Relaxed structures: P-4m2 AlInP2(100) [zincblende (110)] on P21/c LaVO4(010)

4 cells of AlInP2(100) on 2 of LaVO4(010), with [011] along [101]; the film is strained by +4.7% and −4.6% in the plane and +0.5% along its normal. The learned potential PET-MAD placed the film on the substrate, for up to three pairs of terminations. DFT then relaxed up to 6 Å on each side of the interface, with the rest of the substrate held and the rest of the film rigid, and the same atoms of each slab alone.

The interface (20 Al, 20 In, 20 La, 80 O, 40 P and 20 V atoms), relaxed in r2SCAN+rVV10:
200
Lattice="-1.8126 6.7786 0 -13.4141 0 0 0 0 51.2" pbc="T T F"
O -8.96 5.15 6.886
O -2.253 5.15 6.886
O -13.193 6.565 7.449
O -6.486 6.565 7.449
V -14.326 5.399 7.908
V -7.619 5.399 7.908
La -11.027 5.332 8.022
La -4.32 5.332 8.022
O -10.961 2.802 8.114
O -4.254 2.802 8.114
O -13.271 4.057 8.177
O -6.564 4.057 8.177
O -8.752 0.905 8.519
O -2.045 0.905 8.519
V -9.87 2.06 9.172
V -3.163 2.06 9.172
La -13.198 1.865 9.272
La -6.491 1.865 9.272
O -8.352 6.028 9.347
O -1.645 6.028 9.347
O -8.78 3.218 9.742
O -2.073 3.218 9.742
O -10.944 1.496 10.401
O -4.237 1.496 10.401
O -10.985 5.22 10.413
O -4.278 5.22 10.413
O -13.129 3.504 11.134
O -6.421 3.504 11.134
O -13.587 0.804 11.54
O -6.88 0.804 11.54
La -8.723 4.907 11.522
La -2.016 4.907 11.522
V -12.113 4.756 11.629
V -5.406 4.756 11.629
O -13.226 5.952 12.07
O -6.519 5.952 12.07
O -8.937 2.595 12.432
O -2.23 2.595 12.432
V -7.841 1.352 12.839
V -1.134 1.352 12.839
La -11.159 1.513 12.901
La -4.452 1.513 12.901
O -11.15 4.159 12.909
O -4.442 4.159 12.909
O -8.919 0.11 13.266
O -2.212 0.11 13.266
O -8.546 5.045 14.019
O -1.839 5.045 14.019
O -13.388 1.734 14.056
O -6.681 1.734 14.056
O -13.014 6.669 14.809
O -6.307 6.669 14.809
O -10.784 2.619 15.166
O -4.077 2.619 15.166
La -10.775 5.266 15.174
La -4.068 5.266 15.174
V -14.092 5.427 15.236
V -7.385 5.427 15.236
O -12.997 4.183 15.643
O -6.29 4.183 15.643
O -8.737 0.794 16.061
O -2.03 0.794 16.061
La -13.222 1.877 16.53
La -6.515 1.877 16.53
V -9.832 2.037 16.468
V -3.126 2.037 16.468
O -8.337 6.009 16.538
O -1.63 6.009 16.538
O -8.755 3.279 16.895
O -2.048 3.279 16.895
O -10.941 5.123 17.648
O -4.234 5.123 17.648
O -10.993 1.656 17.685
O -4.286 1.656 17.685
O -13.179 3.499 18.438
O -6.472 3.499 18.438
O -13.597 0.77 18.795
O -6.89 0.77 18.795
La -8.711 4.902 18.803
La -2.004 4.902 18.803
V -12.101 4.741 18.865
V -5.394 4.741 18.865
O -13.198 5.979 19.309
O -6.459 5.995 19.277
O -8.947 2.583 19.628
O -2.176 2.65 19.7
V -7.848 1.364 20.069
V -1.084 1.404 20.111
La -4.416 1.52 20.137
La -11.102 1.504 20.152
O -11.174 4.138 20.16
O -4.416 4.215 20.165
O -8.939 0.17 20.56
O -2.215 0.232 20.603
O -8.56 4.973 21.148
O -13.273 1.848 21.237
O -6.656 1.786 21.231
O -1.936 5.392 21.458
O -6.41 6.728 22.117
O -11.324 0.042 22.256
O -4.055 2.635 22.373
V -7.452 5.361 22.388
La -4.237 5.358 22.473
La -10.813 5.323 22.603
V -14.199 5.579 22.704
O -10.536 2.765 22.802
O -6.307 4.139 22.781
O -13.19 4.239 22.796
O -1.751 1.365 23.273
O -8.673 0.913 23.4
La -6.212 1.706 23.563
O -8.5 5.856 23.573
La -12.828 2.002 23.661
V -2.969 2.453 23.675
O -2.595 4.126 23.934
V -9.441 2.238 24.044
O -14.882 6.331 24.212
O -7.987 3.051 24.699
O -11.139 4.753 24.692
O -4.002 1.772 24.885
Al -2.197 5.282 25.547
P -4.644 5.487 25.714
P -10.474 1.841 26.017
P -14.007 3.489 25.979
P -6.535 0.476 26.184
Al -11.729 4.1 26.151
Al -4.152 0.639 26.305
Al -7.965 2.33 26.384
In -4.955 4.115 27.87
P -1.792 6.644 27.857
In -1.099 2.178 28.056
In -8.847 5.799 28.127
In -10.972 0.385 28.158
P -3.621 1.921 28.176
P -7.485 3.661 28.193
P -11.261 5.146 28.183
P -10.328 1.996 30.03
P -4.54 5.438 30.039
Al -2.154 5.684 30.031
P -6.5 0.41 30.145
Al -4.123 0.653 30.1
Al -7.948 2.329 30.111
P -14.121 3.696 30.075
Al -11.772 3.95 30.148
P -13.297 0.105 32.107
In -10.821 0.6 32.108
P -3.69 1.8 32.107
In -1.213 2.295 32.108
P -7.497 3.494 32.107
In -5.02 3.99 32.108
P -11.303 5.189 32.107
In -8.826 5.684 32.108
P -6.501 0.343 34.118
Al -4.132 0.613 34.117
P -10.308 2.038 34.118
Al -7.938 2.308 34.117
P -14.114 3.732 34.118
Al -11.745 4.003 34.117
P -4.507 5.427 34.118
Al -2.137 5.697 34.117
P -13.297 0.105 36.128
In -10.821 0.6 36.129
P -3.69 1.8 36.128
In -1.213 2.295 36.129
P -7.497 3.494 36.128
In -5.02 3.99 36.129
P -11.303 5.189 36.128
In -8.826 5.684 36.129
P -6.501 0.343 38.139
Al -4.132 0.613 38.138
P -10.308 2.038 38.139
Al -7.938 2.308 38.138
P -14.114 3.732 38.139
Al -11.745 4.003 38.138
P -4.507 5.427 38.139
Al -2.137 5.697 38.138
In -10.809 0.579 40.127
In -1.201 2.274 40.127
In -5.008 3.969 40.127
In -8.815 5.663 40.127
P -13.294 0.069 40.168
P -3.687 1.764 40.168
P -7.493 3.459 40.168
P -11.3 5.153 40.168
P -6.515 0.325 42.183
Al -4.147 0.595 42.222
P -10.322 2.02 42.183
Al -7.953 2.29 42.222
P -14.128 3.714 42.183
Al -11.76 3.985 42.222
P -4.521 5.409 42.183
Al -2.153 5.679 42.222
In -10.947 0.205 43.787
In -1.34 1.9 43.787
In -5.147 3.594 43.787
In -8.953 5.289 43.787
P -3.754 1.59 44.334
P -7.561 3.284 44.334
P -11.367 4.979 44.334
P -15.174 6.673 44.334

The strained slab of P-4m2 AlInP2(100) [zincblende (110)] alone (20 Al, 20 In and 40 P atoms), relaxed in r2SCAN+rVV10:
80
Lattice="-1.8126 6.7786 0 -13.4141 0 0 0 0 32" pbc="T T F"
P -6.582 0.249 6.738
P -10.388 1.946 6.736
P -14.194 3.64 6.739
P -4.586 5.335 6.737
Al -4.293 0.299 7.386
Al -8.102 1.991 7.388
Al -11.906 3.69 7.387
Al -2.3 5.383 7.385
In -10.839 0.641 8.893
In -1.229 2.335 8.895
In -5.036 4.029 8.894
In -8.843 5.724 8.896
P -13.313 0.141 9.051
P -3.704 1.836 9.052
P -7.512 3.53 9.052
P -11.317 5.225 9.053
P -6.543 0.343 10.994
Al -4.165 0.621 11.047
P -10.35 2.038 10.992
Al -7.975 2.315 11.049
P -14.155 3.732 10.992
Al -11.78 4.009 11.049
P -4.548 5.425 10.992
Al -2.173 5.704 11.048
P -13.321 0.128 13.037
In -10.845 0.623 13.038
P -3.714 1.823 13.037
In -1.237 2.318 13.038
P -7.521 3.517 13.037
In -5.044 4.013 13.038
P -11.327 5.212 13.037
In -8.851 5.707 13.038
P -6.525 0.366 15.048
Al -4.156 0.636 15.047
P -10.332 2.061 15.048
Al -7.962 2.331 15.047
P -14.138 3.755 15.048
Al -11.769 4.025 15.047
P -4.531 5.45 15.048
Al -2.162 5.72 15.047
P -13.321 0.128 17.058
In -10.845 0.623 17.059
P -3.714 1.823 17.058
In -1.237 2.318 17.059
P -7.521 3.517 17.058
In -5.044 4.013 17.059
P -11.327 5.212 17.058
In -8.851 5.707 17.059
P -6.525 0.366 19.069
Al -4.156 0.636 19.068
P -10.332 2.061 19.069
Al -7.962 2.331 19.068
P -14.138 3.755 19.069
Al -11.769 4.025 19.068
P -4.531 5.45 19.069
Al -2.162 5.72 19.068
P -13.318 0.092 21.098
In -10.833 0.602 21.057
P -3.711 1.787 21.098
In -1.226 2.297 21.057
P -7.517 3.481 21.098
In -5.032 3.991 21.057
P -11.324 5.176 21.098
In -8.839 5.686 21.057
P -6.539 0.348 23.113
P -10.346 2.042 23.113
P -14.153 3.737 23.113
P -4.545 5.432 23.113
Al -4.171 0.618 23.152
Al -7.978 2.313 23.152
Al -11.784 4.007 23.152
Al -2.177 5.702 23.152
In -10.972 0.228 24.717
In -1.364 1.923 24.717
In -5.171 3.617 24.717
In -8.978 5.312 24.717
P -3.778 1.612 25.264
P -7.585 3.307 25.264
P -11.391 5.002 25.264
P -15.198 6.696 25.264

The interface (20 Al, 20 In, 20 La, 80 O, 40 P and 20 V atoms), relaxed in r2SCAN+rVV10:
200
Lattice="-1.8126 6.7786 0 -13.4141 0 0 0 0 51.2" pbc="T T F"
O -8.96 5.15 6.549
O -2.253 5.15 6.549
O -13.193 6.565 7.113
O -6.486 6.565 7.113
V -14.326 5.399 7.572
V -7.619 5.399 7.572
La -11.027 5.332 7.685
La -4.32 5.332 7.685
O -10.961 2.802 7.777
O -4.254 2.802 7.777
O -13.271 4.057 7.841
O -6.564 4.057 7.841
O -8.752 0.905 8.182
O -2.045 0.905 8.182
V -9.87 2.06 8.835
V -3.163 2.06 8.835
La -13.198 1.865 8.935
La -6.491 1.865 8.935
O -8.352 6.028 9.01
O -1.645 6.028 9.01
O -8.78 3.218 9.405
O -2.073 3.218 9.405
O -10.944 1.496 10.065
O -4.237 1.496 10.065
O -10.985 5.22 10.076
O -4.278 5.22 10.076
O -13.129 3.504 10.797
O -6.421 3.504 10.797
O -13.587 0.804 11.203
O -6.88 0.804 11.203
La -8.723 4.907 11.185
La -2.016 4.907 11.185
V -12.113 4.756 11.292
V -5.406 4.756 11.292
O -13.226 5.952 11.733
O -6.519 5.952 11.733
O -8.937 2.595 12.095
O -2.23 2.595 12.095
V -7.841 1.352 12.503
V -1.134 1.352 12.503
La -11.159 1.513 12.564
La -4.452 1.513 12.564
O -11.15 4.159 12.572
O -4.442 4.159 12.572
O -8.919 0.11 12.929
O -2.212 0.11 12.929
O -13.388 1.734 13.719
O -6.681 1.734 13.719
O -8.546 5.045 13.682
O -1.839 5.045 13.682
O -13.014 6.669 14.473
O -6.307 6.669 14.473
O -10.784 2.619 14.829
O -4.077 2.619 14.829
La -10.775 5.266 14.837
La -4.068 5.266 14.837
V -14.092 5.427 14.899
V -7.385 5.427 14.899
O -12.997 4.183 15.306
O -6.29 4.183 15.306
O -8.737 0.794 15.724
O -2.03 0.794 15.724
V -9.832 2.037 16.131
V -3.126 2.037 16.131
La -13.222 1.877 16.193
La -6.515 1.877 16.193
O -8.337 6.009 16.201
O -1.63 6.009 16.201
O -8.755 3.279 16.558
O -2.048 3.279 16.558
O -10.993 1.656 17.348
O -4.286 1.656 17.348
O -10.941 5.123 17.311
O -4.234 5.123 17.311
O -13.179 3.499 18.102
O -6.472 3.499 18.102
O -13.597 0.77 18.458
O -6.89 0.77 18.458
V -12.101 4.741 18.528
V -5.394 4.741 18.528
La -8.711 4.902 18.466
La -2.004 4.902 18.466
O -13.198 5.988 18.87
O -6.488 5.988 18.89
O -8.995 2.546 19.318
O -2.284 2.561 19.286
V -7.874 1.332 19.729
V -1.152 1.383 19.742
La -11.209 1.518 19.799
La -4.497 1.503 19.808
O -11.17 4.172 19.848
O -4.455 4.225 19.858
O -8.856 0.017 20.118
O -2.145 0.128 20.281
O -6.722 1.782 20.927
O -13.453 1.873 20.956
O -8.491 4.886 20.989
O -1.771 4.918 20.953
O -13.01 6.587 21.552
O -6.284 6.588 21.633
O -4.223 2.552 22.003
O -11.001 2.658 22.073
La -10.746 5.259 22.077
La -4.019 5.31 22.148
V -14.126 5.486 22.189
V -7.403 5.457 22.209
O -8.822 0.878 22.716
O -6.312 4.284 22.866
O -12.987 4.381 22.917
O -1.802 6.322 23.182
O -2.263 0.83 23.333
V -10.031 1.936 23.308
La -6.693 1.965 23.334
O -8.464 6.203 23.288
La -13.325 2.033 23.394
V -3.298 2.199 23.399
O -2.219 3.475 23.473
O -9.154 3.262 24.001
O -11.157 1.165 24.269
O -4.575 2.214 24.596
P -7.808 1.331 26.204
P -11.884 3.214 26.204
P -2.152 4.737 26.226
P -5.972 6.196 26.183
In -9.335 3.366 26.337
In -5.287 1.611 26.618
In -13.2 5.273 26.683
In -3.619 6.668 26.737
P -8.752 5.038 28.205
P -10.669 0.2 28.316
Al -8.262 0.302 28.257
P -1.126 1.734 28.293
Al -12.181 2.108 28.271
Al -2.523 3.721 28.317
Al -6.367 5.276 28.283
P -4.87 3.359 28.354
In -1.61 0.273 30.343
P -7.874 1.455 30.321
P -11.709 3.206 30.332
In -9.21 3.662 30.303
P -2.062 4.878 30.345
In -13.004 5.422 30.308
P -5.899 6.495 30.306
In -5.387 1.923 30.368
P -10.702 0.029 32.345
Al -8.332 0.299 32.344
P -1.094 1.723 32.345
Al -12.139 1.993 32.344
P -4.901 3.418 32.345
Al -2.532 3.688 32.344
P -8.708 5.113 32.345
Al -6.338 5.383 32.344
In -1.607 0.286 34.355
P -7.891 1.485 34.355
In -5.414 1.981 34.355
P -11.697 3.18 34.355
In -9.221 3.675 34.355
P -2.09 4.875 34.355
In -13.027 5.37 34.355
P -5.897 6.569 34.355
P -10.702 0.029 36.366
Al -8.332 0.299 36.365
P -1.094 1.723 36.366
Al -12.139 1.993 36.365
P -4.901 3.418 36.366
Al -2.532 3.688 36.365
P -8.708 5.113 36.366
Al -6.338 5.383 36.365
In -1.607 0.286 38.376
P -7.891 1.485 38.375
In -5.414 1.981 38.376
P -11.697 3.18 38.375
In -9.221 3.675 38.376
P -2.09 4.875 38.375
In -13.027 5.37 38.376
P -5.897 6.569 38.375
P -10.717 0.006 40.422
Al -8.342 0.286 40.365
P -1.11 1.7 40.422
Al -12.149 1.98 40.365
P -4.917 3.395 40.422
Al -2.541 3.675 40.365
P -8.723 5.09 40.422
Al -6.348 5.37 40.365
P -7.88 1.501 42.362
P -11.687 3.195 42.362
P -2.079 4.89 42.362
P -5.886 6.585 42.362
In -1.599 0.305 42.52
In -5.406 1.999 42.52
In -9.213 3.694 42.52
In -13.019 5.389 42.52
Al -12.277 1.658 44.028
Al -2.67 3.353 44.028
Al -6.477 5.048 44.028
Al -10.283 6.742 44.028
P -1.151 1.609 44.676
P -4.958 3.303 44.676
P -8.764 4.998 44.676
P -12.571 6.693 44.676

The strained slab of P-4m2 AlInP2(100) [zincblende (110)] alone (20 Al, 20 In and 40 P atoms), relaxed in r2SCAN+rVV10:
80
Lattice="-1.8126 6.7786 0 -13.4141 0 0 0 0 32" pbc="T T F"
P -7.936 1.305 6.735
P -11.743 3 6.735
P -2.135 4.695 6.736
P -5.942 6.389 6.735
In -5.521 1.62 7.273
In -9.328 3.315 7.273
In -13.134 5.01 7.273
In -3.527 6.704 7.273
Al -8.321 0.318 8.843
Al -12.128 2.013 8.843
Al -2.521 3.707 8.843
Al -6.327 5.402 8.843
P -10.695 0.042 8.888
P -1.088 1.737 8.888
P -4.895 3.431 8.888
P -8.701 5.126 8.888
In -1.58 0.284 10.933
P -7.871 1.47 10.905
In -5.387 1.979 10.933
P -11.678 3.165 10.905
In -9.193 3.674 10.933
P -2.07 4.86 10.905
In -13 5.368 10.933
P -5.877 6.555 10.905
P -10.686 0.048 12.934
Al -8.317 0.318 12.932
P -1.079 1.742 12.934
Al -12.124 2.012 12.932
P -4.886 3.437 12.934
Al -2.516 3.707 12.932
P -8.692 5.131 12.934
Al -6.323 5.402 12.932
In -1.592 0.305 14.944
P -7.875 1.504 14.943
In -5.399 2 14.944
P -11.682 3.199 14.943
In -9.205 3.694 14.944
P -2.075 4.893 14.943
In -13.012 5.389 14.944
P -5.881 6.588 14.943
P -10.686 0.048 16.954
Al -8.317 0.318 16.953
P -1.079 1.742 16.954
Al -12.124 2.012 16.953
P -4.886 3.437 16.954
Al -2.516 3.707 16.953
P -8.692 5.131 16.954
Al -6.323 5.402 16.953
In -1.592 0.305 18.965
P -7.875 1.504 18.964
In -5.399 2 18.965
P -11.682 3.199 18.964
In -9.205 3.694 18.965
P -2.075 4.893 18.964
In -13.012 5.389 18.965
P -5.881 6.588 18.964
P -10.702 0.025 21.011
Al -8.327 0.304 20.953
P -1.095 1.719 21.011
Al -12.133 1.999 20.953
P -4.901 3.414 21.011
Al -2.526 3.694 20.953
P -8.708 5.109 21.011
Al -6.332 5.388 20.953
P -7.865 1.52 22.951
P -11.671 3.214 22.951
P -2.064 4.909 22.951
P -5.871 6.604 22.951
In -1.584 0.324 23.108
In -5.391 2.018 23.108
In -9.197 3.713 23.108
In -13.004 5.407 23.108
Al -12.262 1.677 24.616
Al -2.655 3.372 24.616
Al -6.461 5.066 24.616
Al -10.268 6.761 24.616
P -1.135 1.628 25.265
P -4.942 3.322 25.265
P -8.749 5.017 25.265
P -12.555 6.712 25.265
